Relaxed point defects in AgCuZnSiTe4 (I-4)

Each is one defect in a periodic cell, named by the atoms that it adds and removes. Nearby atoms may have rearranged, and its site needn't be the most stable one. Unless it was free, the lattice is the bulk crystal's, which may come from another functional.

Ag in place of one Te atom (Ag7Cu6Si6Te23Zn6, charge -2, atomic moments summing to 0.6 μB), relaxed in r2SCAN:
48
Lattice="3.0358 -9.1074 -6.1222 3.0358 9.1074 -6.1222 9.1074 -3.0358 6.1222" pbc="T T T"
Zn 6.02 -3.049 -9.224
Te 7.698 -1.509 -7.765
Te 4.533 1.459 -7.758
Te 4.512 -4.597 -7.613
Cu 5.948 -0.218 -6.6
Cu 6.123 5.91 -6.081
Ag 9.186 -3.087 -6.037
Ag 3.159 -2.701 -6.046
Cu 5.942 -5.943 -5.949
Ag 8.948 2.319 -5.568
Te 10.883 -1.459 -4.661
Te 13.523 -4.589 -4.629
Te 4.646 -7.592 -4.504
Te 7.428 -4.485 -4.483
Te 4.846 -1.113 -4.496
Te 4.578 4.575 -4.546
Ag 6.838 1.027 -4.437
Zn 9.196 0.448 -3.659
Si 12.155 -3.013 -3.151
Si 6.153 -9.113 -3.092
Zn 9.098 -6.045 -3.095
Si 5.959 2.886 -3.121
Zn 9.098 5.974 -3.076
Zn 3.063 0.184 -2.96
Zn 3.147 -5.978 -2.947
Si 6.076 -2.946 -2.86
Te 7.794 -1.428 -1.686
Te 10.659 1.661 -1.654
Te 10.652 -10.533 -1.587
Te 10.594 -4.336 -1.604
Te 1.686 -1.698 -1.57
Te 7.544 4.368 -1.606
Te 7.642 -7.704 -1.543
Te 4.406 1.787 -1.342
Te 4.685 -4.725 -1.215
Ag 0.088 -0.07 -0.054
Ag 6.072 -0.021 -0.097
Cu 9.108 3.013 -0.094
Cu 9.272 -9.039 -0.04
Cu 9.007 -2.994 -0.03
Ag 12.081 -0.016 0.021
Te 10.658 -7.504 1.537
Te 7.681 -4.655 1.464
Te 4.458 -1.573 1.509
Te 7.714 1.547 1.525
Te 10.431 -1.534 1.591
Si 9.183 -6.026 3.042
Si 9.095 0.054 3.068

Ag in place of one Zn atom (Ag7Cu6Si6Te24Zn5, charge -1), relaxed in r2SCAN:
48
Lattice="3.0358 -9.1074 -6.1222 3.0358 9.1074 -6.1222 9.1074 -3.0358 6.1222" pbc="T T T"
Zn 6.067 -3.032 -9.18
Te 4.584 -4.691 -7.658
Te 7.58 -1.379 -7.695
Te 4.524 1.314 -7.631
Cu 6.102 -6.075 -6.129
Ag 9.094 -3.043 -6.126
Cu 6.065 -0.038 -6.12
Cu 12.111 0.008 -6.123
Cu 6.069 6.077 -6.112
Te 4.75 -7.642 -4.639
Te 7.441 -4.56 -4.551
Te 13.498 -4.573 -4.553
Te 4.703 -1.522 -4.556
Te 10.759 -1.512 -4.57
Te 7.45 1.5 -4.591
Te 4.68 4.559 -4.585
Si 6.083 -9.109 -3.108
Ag 3.048 -6.075 -3.071
Zn 9.095 -6.08 -3.063
Zn 3.053 -0.016 -3.061
Zn 9.135 0.036 -3.075
Si 6.087 3.043 -3.08
Si 6.092 -3.016 -3.009
Si 12.12 -3.044 -3.022
Te 7.605 -7.736 -1.567
Te 1.545 -1.659 -1.555
Te 7.662 -1.606 -1.552
Te 4.555 1.664 -1.568
Te 10.621 1.682 -1.564
Te 10.602 -10.477 -1.532
Te 4.59 -4.353 -1.509
Te 10.573 -4.444 -1.55
Te 7.618 4.417 -1.544
Ag 6.081 -6.076 -0.015
Ag 12.134 -6.071 0.002
Cu 9.102 -3.035 0.005
Ag 6.059 -0.019 -0.005
Ag 12.116 -0.02 -0.016
Cu 9.108 3.027 0.002
Ag 12.126 6.038 -0.011
Te 10.413 -7.551 1.517
Te 7.694 -4.509 1.551
Te 4.434 -1.564 1.562
Te 10.481 -1.541 1.573
Te 7.722 1.52 1.551
Si 9.106 -6.04 3.021
Zn 6.084 -3.024 3.068
Si 9.107 0 3.074

Cu in place of one Te atom (Ag6Cu7Si6Te23Zn6, charge +1), relaxed in r2SCAN:
48
Lattice="3.0358 -9.1074 -6.1222 3.0358 9.1074 -6.1222 9.1074 -3.0358 6.1222" pbc="T T T"
Zn 6.112 -3.07 -9.29
Te 7.672 -1.474 -7.768
Te 4.611 -4.637 -7.717
Te 4.624 1.474 -7.735
Cu 6.085 -0.094 -6.416
Cu 6.059 -5.98 -6.09
Ag 9.201 -3.046 -6.109
Ag 3.178 -2.865 -6.14
Ag 8.691 2.166 -5.062
Te 10.862 -1.445 -4.66
Te 4.769 4.503 -4.681
Te 4.729 -7.575 -4.591
Te 13.541 -4.56 -4.621
Te 7.491 -4.504 -4.557
Te 4.875 -1.23 -4.5
Cu 6.711 0.787 -4.067
Zn 9.144 0.127 -3.288
Si 6.207 2.935 -3.224
Si 6.143 -9.071 -3.072
Zn 3.192 -5.957 -3.069
Si 12.192 -3.004 -3.091
Zn 9.056 -6.04 -2.958
Si 6.159 -2.967 -3.026
Zn 2.964 0.12 -3.021
Te 10.589 -10.454 -1.585
Te 1.565 -1.642 -1.579
Te 7.711 -1.504 -1.629
Te 10.622 1.653 -1.616
Te 4.538 1.763 -1.617
Te 7.61 4.39 -1.63
Te 4.74 -4.411 -1.485
Te 10.633 -4.336 -1.547
Te 7.438 -7.616 -1.377
Cu 9.171 -8.968 -0.06
Cu 3.094 -3.066 -0.08
Ag 6.054 0.063 -0.074
Cu 9 -3.08 0.009
Ag 12.097 -0.049 0.003
Cu 9.103 3.03 -0.05
Te 7.557 -4.723 1.444
Te 10.625 -7.51 1.52
Te 4.444 -1.507 1.513
Te 10.382 -1.536 1.536
Te 7.661 1.601 1.571
Si 9.135 -6.041 3.006
Zn 6.08 -3.042 3.012
Si 9.068 0.059 3.041
Ag 9.117 -3.004 6.07

Cu in place of one Te atom (Ag6Cu7Si6Te23Zn6, charge -1), relaxed in r2SCAN:
48
Lattice="3.0358 -9.1074 -6.1222 3.0358 9.1074 -6.1222 9.1074 -3.0358 6.1222" pbc="T T T"
Zn 6.123 -3.113 -9.283
Te 7.724 -1.52 -7.797
Te 4.51 -4.557 -7.652
Te 4.707 1.451 -7.641
Cu 6.441 0.076 -6.355
Cu 6.088 5.994 -6.17
Ag 9.277 -3.051 -6.075
Ag 3.15 -2.699 -6.051
Cu 5.907 -5.9 -5.973
Ag 8.735 1.518 -5.631
Te 13.574 -4.612 -4.611
Te 7.427 -4.412 -4.563
Te 10.957 -1.472 -4.602
Te 4.724 4.476 -4.595
Te 4.643 -7.563 -4.527
Te 4.906 -1.09 -4.496
Cu 6.802 0.905 -4.083
Zn 9.08 0.13 -3.465
Si 6.142 -9.108 -3.12
Zn 9.107 -5.931 -3.065
Si 12.292 -3.009 -3.077
Si 6.025 2.781 -3.074
Zn 9.079 5.938 -3.139
Zn 3.138 -5.926 -3.003
Si 6.107 -2.855 -3.013
Zn 2.993 0.155 -2.94
Te 10.62 1.602 -1.681
Te 10.57 -10.497 -1.621
Te 7.576 -7.636 -1.559
Te 10.617 -4.251 -1.563
Te 1.553 -1.671 -1.584
Te 7.701 -1.432 -1.63
Te 7.572 4.331 -1.607
Te 4.741 -4.381 -1.491
Te 4.347 1.802 -1.358
Cu 9.204 -8.977 -0.059
Cu 9.143 3.002 -0.086
Cu 8.965 -3.01 0.045
Ag 12.102 -0.031 0
Ag 6.022 0.074 -0.041
Te 7.57 -4.744 1.376
Te 10.626 -7.482 1.513
Te 4.433 -1.556 1.487
Te 7.688 1.608 1.548
Te 10.4 -1.503 1.577
Si 9.097 -6.035 2.99
Si 9.06 0.076 3.076
Ag 9.111 -3.016 6.066

Cu in place of one Te atom (Ag6Cu7Si6Te23Zn6, charge -3), relaxed in r2SCAN:
48
Lattice="3.0358 -9.1074 -6.1222 3.0358 9.1074 -6.1222 9.1074 -3.0358 6.1222" pbc="T T T"
Zn 6.045 -3.067 -9.217
Te 7.695 -1.459 -7.786
Te 4.573 1.438 -7.764
Te 4.491 -4.55 -7.578
Cu 6.407 0.23 -6.48
Ag 9.179 -3.056 -6.069
Cu 6.134 5.782 -6.087
Ag 3.203 -2.565 -6.008
Cu 5.939 -5.871 -5.907
Ag 8.547 1.886 -5.739
Te 10.894 -1.438 -4.662
Te 13.554 -4.602 -4.643
Te 4.954 -0.878 -4.571
Te 4.676 -7.611 -4.524
Te 4.586 4.497 -4.493
Te 7.392 -4.378 -4.449
Cu 6.713 1.049 -4.219
Zn 8.984 0.309 -3.659
Si 12.186 -3.001 -3.161
Si 6.196 -9.138 -3.124
Zn 9.059 -5.963 -3.116
Si 5.975 2.805 -3.059
Zn 9.123 5.915 -3.117
Zn 3.134 -6.001 -2.955
Zn 3.096 0.183 -2.977
Si 5.897 -2.833 -2.824
Te 7.79 -1.376 -1.686
Te 10.615 1.639 -1.736
Te 10.671 -10.564 -1.596
Te 7.673 -7.713 -1.56
Te 10.597 -4.294 -1.613
Te 1.738 -1.769 -1.595
Te 7.547 4.355 -1.598
Te 4.369 1.802 -1.29
Te 4.655 -4.984 -1.109
Cu 9.311 -9.04 -0.051
Ag 0.147 -0.108 -0.091
Ag 6.06 -0.002 -0.068
Ag 12.07 0.003 -0.05
Cu 9.128 2.996 -0.097
Cu 8.988 -2.97 -0.018
Te 7.671 -4.712 1.404
Te 10.709 -7.479 1.506
Te 4.47 -1.636 1.479
Te 10.437 -1.507 1.593
Te 7.711 1.567 1.552
Si 9.18 -6.041 3.005
Si 9.101 0.068 3.084

Cu in place of one Te atom (Ag6Cu7Si6Te23Zn6, charge -2, atomic moments summing to 0.6 μB), relaxed in r2SCAN:
48
Lattice="3.0358 -9.1074 -6.1222 3.0358 9.1074 -6.1222 9.1074 -3.0358 6.1222" pbc="T T T"
Zn 6.05 -3.085 -9.239
Te 7.692 -1.491 -7.798
Te 4.616 1.442 -7.698
Te 4.505 -4.571 -7.598
Cu 6.417 0.167 -6.434
Ag 9.186 -3.054 -6.063
Cu 6.115 5.867 -6.093
Ag 3.203 -2.63 -6.006
Cu 5.929 -5.911 -5.93
Ag 8.509 1.936 -5.821
Te 10.894 -1.442 -4.652
Te 13.54 -4.593 -4.624
Te 4.658 -7.603 -4.515
Te 7.424 -4.444 -4.483
Te 4.949 -0.986 -4.512
Te 4.626 4.485 -4.53
Cu 6.73 1.042 -4.218
Zn 9.012 0.337 -3.678
Si 6.177 -9.129 -3.111
Zn 9.107 -5.995 -3.073
Si 12.201 -2.99 -3.121
Zn 9.109 5.933 -3.11
Zn 3.133 -5.984 -2.966
Zn 3.066 0.167 -2.955
Si 5.991 2.806 -3.046
Si 6.046 -2.892 -2.9
Te 7.769 -1.432 -1.665
Te 10.599 1.635 -1.738
Te 10.643 -10.544 -1.598
Te 10.616 -4.302 -1.581
Te 1.669 -1.733 -1.583
Te 7.547 4.355 -1.589
Te 7.637 -7.693 -1.541
Te 4.709 -4.704 -1.275
Te 4.375 1.785 -1.303
Cu 9.277 -9.028 -0.052
Ag 0.093 -0.074 -0.069
Ag 6.068 0.001 -0.063
Cu 9.129 3.002 -0.094
Cu 8.998 -2.999 0.016
Ag 12.064 0.009 -0.043
Te 7.634 -4.717 1.406
Te 10.68 -7.491 1.511
Te 4.46 -1.6 1.493
Te 7.719 1.562 1.546
Te 10.439 -1.516 1.589
Si 9.156 -6.037 2.996
Si 9.098 0.057 3.084

Cu in place of one Si atom (Ag6Cu7Si5Te24Zn6, charge -3), relaxed in r2SCAN:
48
Lattice="3.0358 -9.1074 -6.1222 3.0358 9.1074 -6.1222 9.1074 -3.0358 6.1222" pbc="T T T"
Zn 6.18 -3.069 -9.294
Si 9.116 -0.026 -9.177
Zn 6.069 3.026 -9.106
Te 4.613 -4.669 -7.682
Te 7.585 -1.406 -7.682
Te 4.575 1.369 -7.596
Cu 6.057 -6.139 -6.129
Ag 3.039 -3.053 -6.127
Ag 9.156 -3.058 -6.14
Cu 6.134 -0.023 -6.105
Cu 12.147 -0.008 -6.123
Ag 9.089 2.974 -6.117
Cu 5.997 6.084 -6.113
Te 7.435 -4.578 -4.602
Te 4.678 -1.495 -4.56
Te 7.443 1.489 -4.574
Te 4.686 4.567 -4.587
Te 4.659 -7.579 -4.526
Te 13.532 -4.574 -4.532
Te 10.771 -1.503 -4.546
Zn 9.038 0.052 -3.18
Zn 9.134 -6.071 -3.137
Si 6.063 -3.037 -3.063
Si 12.175 -3.015 -3.057
Cu 6.073 3.042 -3.07
Si 12.11 3.041 -3.061
Zn 3.069 0.08 -2.962
Zn 9.056 6.009 -2.941
Te 10.628 -10.468 -1.574
Te 7.648 -7.711 -1.585
Te 10.609 -4.415 -1.571
Te 7.613 -1.651 -1.561
Te 1.531 -1.638 -1.595
Te 10.573 1.646 -1.589
Te 4.527 1.658 -1.554
Te 4.525 -4.4 -1.508
Te 7.612 4.409 -1.548
Cu 9.099 -3.036 -0.005
Ag 6.001 -0.014 -0.02
Ag 12.129 0.06 0.009
Cu 9.125 3.09 -0.032
Ag 12.133 6.056 -0.005
Te 7.708 -4.536 1.54
Te 7.744 1.533 1.485
Te 10.489 -7.617 1.577
Te 4.413 -1.571 1.584
Te 10.477 -1.519 1.552
Si 9.129 0.039 3.052

Cu in place of one Si atom (Ag6Cu7Si5Te24Zn6, charge -2, atomic moments summing to 0.7 μB), relaxed in r2SCAN:
48
Lattice="3.0358 -9.1074 -6.1222 3.0358 9.1074 -6.1222 9.1074 -3.0358 6.1222" pbc="T T T"
Zn 6.172 -3.094 -9.27
Si 9.12 -0.015 -9.176
Zn 6.067 3.032 -9.109
Te 4.615 -4.688 -7.683
Te 7.59 -1.415 -7.672
Te 4.573 1.354 -7.611
Cu 6.056 -6.146 -6.118
Ag 3.044 -3.058 -6.135
Ag 9.16 -3.06 -6.135
Cu 6.133 -0.022 -6.103
Cu 12.148 -0.009 -6.118
Ag 9.099 2.986 -6.124
Cu 6.012 6.08 -6.125
Te 7.436 -4.577 -4.599
Te 4.675 -1.499 -4.565
Te 7.433 1.514 -4.594
Te 4.696 4.554 -4.61
Te 4.652 -7.589 -4.521
Te 13.545 -4.577 -4.526
Te 10.766 -1.5 -4.546
Zn 9.034 0.069 -3.157
Zn 9.125 -6.072 -3.124
Si 6.067 -3.03 -3.068
Si 12.161 -3.03 -3.051
Zn 3.055 0.069 -2.977
Cu 6.074 3.054 -3.047
Zn 9.077 6.026 -2.951
Te 10.63 -10.463 -1.567
Te 7.645 -7.715 -1.571
Te 10.6 -4.422 -1.563
Te 1.53 -1.641 -1.587
Te 7.61 -1.639 -1.565
Te 4.517 1.656 -1.573
Te 10.568 1.663 -1.582
Te 7.633 4.409 -1.553
Te 4.538 -4.398 -1.517
Cu 9.097 -3.029 -0.007
Ag 5.992 -0.01 -0.017
Ag 12.131 0.052 -0.014
Cu 9.128 3.09 -0.013
Ag 12.13 6.056 -0.009
Te 7.708 -4.53 1.543
Te 10.48 -1.518 1.542
Te 7.731 1.532 1.494
Te 10.489 -7.616 1.576
Te 4.408 -1.57 1.59
Si 9.125 0.03 3.042
Si 9.085 -6.058 3.051

Zn in place of one Te atom (Ag6Cu6Si6Te23Zn7, charge +2), relaxed in r2SCAN:
48
Lattice="3.0358 -9.1074 -6.1222 3.0358 9.1074 -6.1222 9.1074 -3.0358 6.1222" pbc="T T T"
Zn 6.056 -3.058 -9.197
Te 4.543 -4.635 -7.66
Te 7.659 -1.463 -7.701
Te 4.598 1.398 -7.649
Cu 6.017 -0.206 -6.288
Ag 9.148 -3.064 -6.057
Ag 3.093 -2.899 -6.082
Cu 6.024 6.064 -6.07
Cu 5.942 -5.975 -6.012
Te 4.654 -7.609 -4.552
Te 13.515 -4.601 -4.571
Te 10.851 -1.533 -4.601
Te 4.677 4.516 -4.578
Te 7.446 -4.551 -4.534
Te 4.754 -1.327 -4.446
Zn 6.926 0.852 -4.046
Si 6.094 -9.105 -3.086
Zn 3.051 -6.068 -3.076
Zn 9.118 -6.105 -3.061
Si 12.135 3.013 -3.073
Si 12.179 -3.077 -3.024
Si 6.112 -3.021 -3.016
Zn 9.25 -0.155 -3.047
Zn 2.896 0.092 -2.951
Si 6.002 2.977 -3.033
Zn 9.044 6.092 -3.024
Te 4.477 -4.353 -1.563
Te 10.554 1.625 -1.586
Te 7.557 4.376 -1.566
Te 10.615 -10.511 -1.546
Te 7.661 -7.802 -1.54
Te 10.573 -4.394 -1.535
Te 1.502 -1.688 -1.528
Te 7.632 -1.608 -1.509
Te 4.399 1.744 -1.475
Ag 6.312 -5.861 -0.343
Ag 5.997 0.054 -0.056
Cu 9.202 -9.112 0.03
Ag 12.104 -0.018 -0.009
Cu 9.081 3.028 -0.026
Ag 12.12 6.043 0.003
Cu 9.074 -3.08 0.086
Te 10.546 -7.561 1.535
Te 4.411 -1.538 1.535
Te 7.698 1.532 1.527
Te 7.635 -4.57 1.606
Te 10.438 -1.503 1.566
Si 9.063 0.029 3.071

Zn in place of one Te atom (Ag6Cu6Si6Te23Zn7, charge -2), relaxed in r2SCAN:
48
Lattice="3.0358 -9.1074 -6.1222 3.0358 9.1074 -6.1222 9.1074 -3.0358 6.1222" pbc="T T T"
Zn 6.067 -3.027 -9.238
Te 7.641 -1.453 -7.75
Te 4.663 1.338 -7.665
Te 4.574 -4.643 -7.645
Ag 7.91 2.114 -6.773
Cu 6.375 0.127 -6.204
Cu 6.056 -6.032 -6.07
Ag 9.167 -3.024 -6.087
Ag 3.074 2.947 -6.123
Cu 6.034 6.089 -6.099
Ag 3.158 -2.868 -6.02
Te 13.513 -4.571 -4.581
Te 10.79 -1.456 -4.562
Te 4.908 -1.259 -4.581
Te 4.632 4.594 -4.574
Te 4.707 -7.572 -4.534
Te 7.457 -4.513 -4.542
Zn 7.389 1.382 -4.368
Zn 9.033 0.137 -3.214
Si 6.131 3.012 -3.168
Si 6.147 -9.119 -3.067
Si 12.135 -3.003 -3.079
Zn 9.149 5.974 -3.071
Zn 9.106 -6.051 -3.03
Zn 3.102 -6.019 -2.954
Si 6.155 -2.919 -3.002
Zn 3.122 0.091 -3.028
Te 10.578 -10.456 -1.565
Te 1.585 -1.592 -1.577
Te 7.545 -7.636 -1.487
Te 10.613 -4.415 -1.541
Te 4.619 -4.333 -1.492
Te 7.746 -1.642 -1.502
Te 10.69 1.64 -1.535
Te 4.551 1.746 -1.508
Te 7.609 4.42 -1.537
Ag 6.092 -0.009 -0.058
Ag 12.134 -12.119 -0.006
Cu 9.119 -9.02 0.014
Cu 9.141 3.023 -0.033
Cu 9.034 -3.168 0.117
Te 7.585 -4.77 1.486
Te 4.468 -1.546 1.542
Te 10.576 -7.55 1.579
Te 10.457 -1.565 1.574
Te 7.728 1.544 1.555
Si 9.119 -6.044 3.08
Si 9.115 0.024 3.076

Zn in place of one Te atom (Ag6Cu6Si6Te23Zn7, charge -4), loosely relaxed in r2SCAN:
48
Lattice="3.0358 -9.1074 -6.1222 3.0358 9.1074 -6.1222 9.1074 -3.0358 6.1222" pbc="T T T"
Zn 5.887 -2.943 -9.124
Zn 6.121 2.947 -8.879
Te 7.573 -1.416 -7.696
Te 4.465 -4.649 -7.587
Te 4.534 1.277 -7.562
Ag 9.127 -3.088 -6.177
Cu 6.109 -0.082 -6.177
Ag 3.152 9.01 -6.092
Cu 6.019 -6.015 -6.036
Cu 6.086 5.854 -5.991
Ag 9.488 2.358 -5.447
Zn 7.024 1.802 -5.01
Te 10.696 -1.441 -4.651
Te 13.425 -4.553 -4.598
Te 4.647 -7.539 -4.47
Te 7.406 -4.482 -4.533
Te 4.738 -1.403 -4.544
Te 4.427 4.688 -4.436
Zn 8.876 0.499 -3.703
Si 5.946 2.991 -3.242
Si 6.119 -9.143 -3.087
Zn 9.019 -6.026 -3.127
Si 12.034 -2.955 -3.104
Zn 9.106 5.968 -3.082
Zn 3.07 0.018 -3.045
Si 5.94 -3.031 -2.774
Te 7.748 -1.353 -1.838
Te 7.733 -7.782 -1.569
Te 10.507 -4.399 -1.578
Te 10.591 1.622 -1.631
Te 7.565 4.362 -1.623
Te 10.659 -10.585 -1.546
Te 1.708 -1.754 -1.492
Te 4.456 1.717 -1.52
Te 4.467 -5.169 -0.76
Cu 9.031 -2.842 -0.161
Ag 6.063 -0.064 -0.117
Cu 9.099 2.99 -0.08
Ag 12.129 0.019 0.003
Cu 9.271 -9.138 0.06
Ag 12.085 -5.922 0.08
Te 7.823 -4.5 1.54
Te 4.485 -1.633 1.515
Te 7.681 1.522 1.534
Te 10.447 -1.517 1.575
Te 10.644 -7.663 1.714
Si 9.173 -6.078 3.111
Si 9.072 0.017 3.074

Zn in place of one Te atom (Ag6Cu6Si6Te23Zn7, charge +1, atomic moments summing to 0.6 μB), relaxed in r2SCAN:
48
Lattice="3.0358 -9.1074 -6.1222 3.0358 9.1074 -6.1222 9.1074 -3.0358 6.1222" pbc="T T T"
Zn 6.051 -3.056 -9.19
Te 7.658 -1.469 -7.687
Te 4.54 -4.642 -7.642
Te 4.597 1.403 -7.642
Cu 6.029 -0.191 -6.277
Ag 15.15 -3.058 -6.108
Ag 3.104 -2.888 -6.058
Cu 6.008 6.076 -6.066
Cu 5.981 -6 -6.033
Ag 9.166 -3.08 -6.047
Te 13.511 -4.61 -4.567
Te 10.85 -1.532 -4.581
Te 4.633 4.545 -4.582
Te 4.657 -7.595 -4.549
Te 7.435 -4.547 -4.523
Te 4.764 -1.331 -4.441
Zn 7.113 1.001 -4.194
Zn 9.122 -0.094 -3.183
Si 6.079 -9.11 -3.077
Zn 3.038 -6.065 -3.072
Zn 9.117 -6.089 -3.058
Si 5.996 2.958 -3.106
Si 12.179 -3.071 -3.031
Si 6.11 -3.004 -2.995
Si 12.115 3.002 -3.049
Zn 9.024 6.056 -3
Zn 2.942 0.085 -2.942
Te 4.464 -4.353 -1.556
Te 10.544 1.588 -1.607
Te 7.539 4.347 -1.568
Te 10.602 -10.509 -1.547
Te 7.654 -7.797 -1.54
Te 10.588 -4.397 -1.529
Te 1.494 -1.678 -1.532
Te 7.649 -1.63 -1.499
Te 4.439 1.723 -1.472
Ag 6.281 -5.881 -0.316
Cu 9.194 -9.109 0.04
Ag 6.017 0.018 -0.029
Ag 12.085 -0.023 0.005
Cu 9.095 3.006 -0.037
Cu 9.068 -3.083 0.09
Te 10.537 -7.549 1.543
Te 4.403 -1.544 1.55
Te 7.702 1.53 1.539
Te 7.636 -4.576 1.612
Te 10.44 -1.525 1.587
Si 9.071 0.025 3.083

Zn in place of one Te atom (Ag6Cu6Si6Te23Zn7, charge -1, atomic moments summing to 0.6 μB), loosely relaxed in r2SCAN:
48
Lattice="3.0358 -9.1074 -6.1222 3.0358 9.1074 -6.1222 9.1074 -3.0358 6.1222" pbc="T T T"
Zn 6.075 -3.068 -9.239
Te 7.635 -1.459 -7.763
Te 4.568 -4.639 -7.645
Te 4.649 1.378 -7.633
Ag 7.984 2.073 -6.763
Cu 6.368 0.116 -6.2
Cu 6.032 -6.025 -6.06
Ag 9.136 -3.01 -6.072
Cu 6.034 6.076 -6.1
Ag 3.143 -2.871 -6.033
Te 13.534 -4.568 -4.575
Te 10.826 -1.473 -4.579
Te 4.892 -1.282 -4.572
Te 4.683 4.546 -4.566
Te 4.7 -7.575 -4.533
Te 7.456 -4.526 -4.545
Zn 7.332 1.398 -4.364
Zn 9.111 0.068 -3.202
Si 6.151 -9.12 -3.077
Si 12.169 -3.015 -3.055
Si 6.133 3.01 -3.058
Zn 3.101 -6.02 -2.971
Zn 9.122 -6.038 -3.035
Si 6.145 -2.945 -3.021
Zn 3.101 0.084 -3.025
Te 10.59 -10.465 -1.573
Te 1.573 -1.614 -1.576
Te 10.643 1.659 -1.575
Te 7.577 -7.658 -1.503
Te 10.616 -4.384 -1.531
Te 4.617 -4.346 -1.482
Te 7.724 -1.605 -1.541
Te 4.522 1.735 -1.477
Te 7.62 4.464 -1.516
Ag 12.144 -12.121 -0.015
Cu 9.145 -9.03 0.005
Ag 6.091 0.004 -0.042
Ag 12.136 -0.039 0.01
Cu 9.131 3.042 -0.029
Cu 9.027 -3.131 0.105
Te 7.569 -4.758 1.454
Te 4.46 -1.548 1.529
Te 10.578 -7.551 1.571
Te 10.45 -1.555 1.574
Te 7.728 1.554 1.554
Si 9.115 -6.03 3.039
Zn 6.122 -3.105 3.024
Si 9.111 0.031 3.076

Zn in place of one Te atom (Ag6Cu6Si6Te23Zn7, charge -3, atomic moments summing to 0.5 μB), relaxed in r2SCAN:
48
Lattice="3.0358 -9.1074 -6.1222 3.0358 9.1074 -6.1222 9.1074 -3.0358 6.1222" pbc="T T T"
Zn 5.875 -2.951 -9.085
Zn 6.13 2.975 -8.943
Te 7.615 -1.414 -7.687
Te 4.465 1.34 -7.664
Te 4.45 -4.647 -7.559
Te 7.451 3.892 -6.887
Cu 6.058 -0.04 -6.301
Ag 9.158 -3.08 -6.115
Ag 3.155 8.988 -6.113
Cu 6.015 -5.998 -6.017
Ag 3.045 -2.806 -5.996
Cu 6.068 5.834 -5.983
Ag 9.439 2.256 -5.517
Zn 7.013 1.781 -4.915
Te 13.438 -4.553 -4.593
Te 10.746 -1.431 -4.622
Te 4.667 -7.575 -4.491
Te 7.402 -4.467 -4.521
Te 4.809 -1.299 -4.529
Te 4.398 4.687 -4.431
Zn 8.905 0.486 -3.639
Zn 9.05 -6.011 -3.159
Si 5.895 3.004 -3.199
Si 6.132 -9.15 -3.089
Si 12.031 -2.997 -3.116
Zn 9.102 5.961 -3.081
Zn 3.083 0.055 -3.035
Si 5.94 -3.003 -2.775
Te 7.77 -1.381 -1.799
Te 10.666 -10.6 -1.553
Te 7.756 -7.795 -1.606
Te 10.53 -4.406 -1.581
Te 10.598 1.654 -1.64
Te 7.539 4.359 -1.626
Te 1.725 -1.757 -1.516
Te 4.452 1.724 -1.471
Cu 9.027 -2.9 -0.12
Ag 6.074 -0.074 -0.113
Cu 9.087 3.003 -0.071
Cu 9.285 -9.136 0.043
Ag 12.078 0.02 0.016
Te 7.778 -4.584 1.514
Te 4.461 -1.63 1.503
Te 7.692 1.511 1.526
Te 10.436 -1.541 1.588
Te 10.648 -7.615 1.659
Si 9.183 -6.067 3.101
Si 9.077 0.015 3.082

Si in place of one Ag atom (Ag5Cu6Si7Te24Zn6, charge +3), relaxed in r2SCAN:
48
Lattice="3.0358 -9.1074 -6.1222 3.0358 9.1074 -6.1222 9.1074 -3.0358 6.1222" pbc="T T T"
Zn 6.225 -3.082 -9.175
Si 9.145 -0.099 -9.162
Zn 5.935 3.126 -9.159
Te 4.599 -4.606 -7.675
Te 4.603 1.375 -7.682
Te 7.565 -1.386 -7.646
Cu 6.025 -6.085 -6.203
Ag 9.015 -3.13 -6.088
Cu 6.044 -0.025 -6.09
Cu 12.123 -0.037 -6.076
Ag 3.06 3.011 -6.127
Te 4.639 -7.621 -4.68
Te 13.59 -4.525 -4.68
Te 4.634 -1.508 -4.553
Te 10.683 -1.52 -4.608
Te 7.448 1.494 -4.589
Te 4.721 4.535 -4.59
Te 7.355 -4.649 -4.541
Zn 9.112 -6.063 -3.074
Si 6.034 -3.032 -3.055
Si 12.121 -2.927 -3.081
Zn 9.041 -0.013 -3.081
Zn 3.128 0.125 -3.074
Si 6.104 3.023 -3.07
Si 12.002 3.038 -3.061
Zn 9.062 5.94 -3.057
Te 7.622 -7.75 -1.569
Te 4.466 -4.398 -1.559
Te 10.648 -4.404 -1.619
Te 7.606 -1.682 -1.557
Te 10.592 1.585 -1.552
Te 4.59 1.671 -1.522
Te 7.588 4.396 -1.502
Te 10.677 -10.53 -1.443
Te 1.493 -1.57 -1.436
Ag 6.038 -6.082 -0.046
Ag 12.107 -6.057 -0.007
Cu 9.124 -3.053 -0.042
Si 0.014 -0.001 0.004
Ag 6.152 0.025 -0.004
Cu 9.155 3.017 -0.041
Cu 3.049 -2.982 0.067
Te 7.699 -4.52 1.511
Te 10.506 -1.562 1.536
Te 10.419 -7.524 1.558
Te 4.514 -1.531 1.567
Te 7.785 1.538 1.589
Si 9.242 0.03 3.045
